Relaxed point defects in Si7Ge (I-42m)

Each is one defect in a periodic cell, named by the atoms that it adds and removes. Nearby atoms may have rearranged, and its site needn't be the most stable one. Unless it was free, the lattice is the bulk crystal's, which may come from another functional.

One interstitial Si atom (Ge6Si43, charge -1, atomic moments summing to 0.3 μB), loosely relaxed in r2SCAN:
49
Lattice="2.7344 -8.2031 -5.469 2.7344 8.2031 -5.469 8.2031 -2.7344 5.469" pbc="T T T"
Si 5.526 -2.739 -8.224
Si 4.15 -4.101 -6.862
Si 6.846 -1.339 -6.857
Si 4.177 1.354 -6.856
Si 5.528 -5.425 -5.488
Ge 2.758 -2.723 -5.477
Ge 8.237 -2.727 -5.473
Si 5.503 0 -5.475
Ge 2.755 2.721 -5.485
Si 5.46 5.496 -5.437
Ge 13.023 -1.844 -4.565
Si 12.276 -4.192 -4.077
Si 6.855 -4.102 -4.082
Si 9.633 -1.351 -4.094
Si 4.15 -1.338 -4.086
Si 6.851 1.344 -4.088
Si 4.143 4.1 -4.095
Si 4.277 -6.684 -3.983
Si 5.525 -8.201 -2.708
Si 8.221 -5.475 -2.736
Si 2.828 -5.382 -2.656
Si 5.5 -2.718 -2.728
Si 10.968 -2.733 -2.736
Si 2.764 0.012 -2.739
Si 8.234 -0.015 -2.742
Si 5.492 2.716 -2.746
Si 8.209 5.433 -2.747
Si 9.517 -9.528 -1.455
Si 1.446 -1.466 -1.46
Si 6.874 -6.835 -1.357
Si 9.549 -4.077 -1.372
Si 6.881 -1.383 -1.373
Si 4.106 1.389 -1.38
Si 9.59 1.37 -1.412
Si 6.867 4.063 -1.383
Si 4.118 -3.989 -1.303
Si 10.234 4.599 -0.918
Si 8.234 -8.2 -0.02
Ge 5.491 -5.442 -0.002
Si 8.205 -2.751 0.012
Ge 5.456 -0.028 0.004
Si 8.213 2.687 -0.03
Si 9.625 -6.917 1.345
Si 6.891 -4.109 1.411
Si 4.067 -1.397 1.398
Si 9.571 -1.396 1.374
Si 6.849 1.348 1.38
Si 8.274 -5.548 2.659
Si 8.241 0 2.728

One interstitial Si atom (Ge16Si113, charge +2), relaxed in r2SCAN:
129
Lattice="10.9375 10.9375 0 -10.9375 10.9375 0 0 10.9375 10.9379" pbc="T T T"
Si -2.735 2.74 0.001
Ge -5.464 5.472 0.002
Ge -0.006 5.471 0.004
Ge 5.38 5.466 0.002
Si -2.734 8.204 0.002
Si 2.72 8.21 0.006
Si 8.206 8.257 0.001
Ge 0 10.934 0.009
Ge 5.468 10.948 0.009
Si -2.736 13.626 0.003
Si 2.75 13.668 0.006
Si -2.742 16.416 0.006
Ge 0.09 16.41 0.004
Si -1.392 4.083 1.384
Si -4.083 6.86 1.382
Si 1.378 6.859 1.382
Si -1.392 9.548 1.384
Si -6.856 9.553 1.391
Si 4.061 9.569 1.372
Si -9.556 12.325 1.393
Si -4.101 12.308 1.4
Si 1.398 12.318 1.373
Si 6.855 12.333 1.381
Si -6.892 14.988 1.413
Si -1.339 14.977 1.429
Si 4.085 15.023 1.382
Si 1.42 17.824 1.413
Si -4.144 17.855 1.436
Si -1.372 20.507 1.405
Si -0.007 2.742 2.737
Si -2.734 5.477 2.733
Si 2.719 5.481 2.742
Si -5.466 8.209 2.736
Si -0.003 8.21 2.737
Si -8.203 10.943 2.737
Si -2.728 10.937 2.74
Si 2.733 10.949 2.743
Si 8.197 10.953 2.739
Si -5.475 13.67 2.744
Si 5.47 13.682 2.735
Si 2.752 16.41 2.744
Si 0.005 19.153 2.746
Si 5.406 8.273 2.793
Si 0.06 13.632 2.794
Si -2.735 16.413 2.786
Si -1.346 6.817 4.083
Si -4.125 9.594 4.09
Si 1.346 9.593 4.085
Si -6.819 12.281 4.091
Si -1.352 12.277 4.099
Si 4.125 12.294 4.083
Si -4.136 15.042 4.107
Si -9.591 15.05 4.092
Si 1.365 15.071 4.102
Si 6.821 15.064 4.084
Si -6.831 17.742 4.102
Si -1.328 17.77 4.107
Si 4.128 17.764 4.092
Si -4.112 20.547 4.105
Si 1.354 20.534 4.094
Si -1.339 23.221 4.089
Si 0.001 5.477 5.462
Ge -2.73 8.207 5.463
Ge 2.733 8.218 5.473
Si -5.47 10.941 5.47
Si 0.007 10.943 5.47
Si 5.459 10.947 5.472
Ge -2.728 13.671 5.481
Ge 2.735 13.67 5.472
Ge 8.197 13.67 5.463
Si -5.47 16.416 5.479
Si 0.001 16.403 5.478
Si 5.468 16.406 5.463
Ge -2.741 19.145 5.48
Ge 2.732 19.143 5.473
Si 0 21.875 5.471
Ge 2.735 24.608 5.473
Si -1.36 9.608 6.838
Si -6.815 15.054 6.85
Si 4.104 15.074 6.838
Si -9.58 17.741 6.84
Si 6.794 17.772 6.836
Si 4.114 20.535 6.846
Si -4.117 23.215 6.844
Si 1.349 23.215 6.849
Si -1.332 25.979 6.835
Si -4.13 12.285 6.853
Si 1.34 12.293 6.855
Si -1.351 15.064 6.858
Si -4.124 17.755 6.859
Si 1.339 17.76 6.852
Si -6.815 20.532 6.856
Si -1.346 20.531 6.853
Si 5.405 13.632 8.148
Si 0.059 8.272 8.152
Si 2.733 10.95 8.197
Si -2.731 10.953 8.204
Si -5.465 13.679 8.207
Si -0.002 13.681 8.208
Si -8.19 16.419 8.201
Si -2.736 16.414 8.209
Si 2.718 16.41 8.201
Si 8.203 16.414 8.153
Si -5.467 19.149 8.206
Si -0.003 19.146 8.207
Si 5.461 19.156 8.197
Si -2.741 21.875 8.205
Si 2.733 21.88 8.207
Si 0.007 24.606 8.198
Si 4.053 17.821 9.53
Si 6.84 20.505 9.54
Si -1.369 23.249 9.542
Si -4.128 25.914 9.508
Si 1.42 25.928 9.53
Si -1.326 28.787 9.506
Si -1.387 12.331 9.56
Si -4.079 15.021 9.556
Si 1.382 15.023 9.559
Si -6.847 17.796 9.559
Si -1.386 17.796 9.559
Si -9.531 20.508 9.567
Si -4.078 20.485 9.558
Si 1.385 20.491 9.551
Si -6.867 23.253 9.567
Si 4.088 23.261 9.55
Ge 0.001 10.948 10.936
Si 2.718 13.666 10.934
Si -8.19 19.15 10.934
Ge -5.471 21.869 10.934
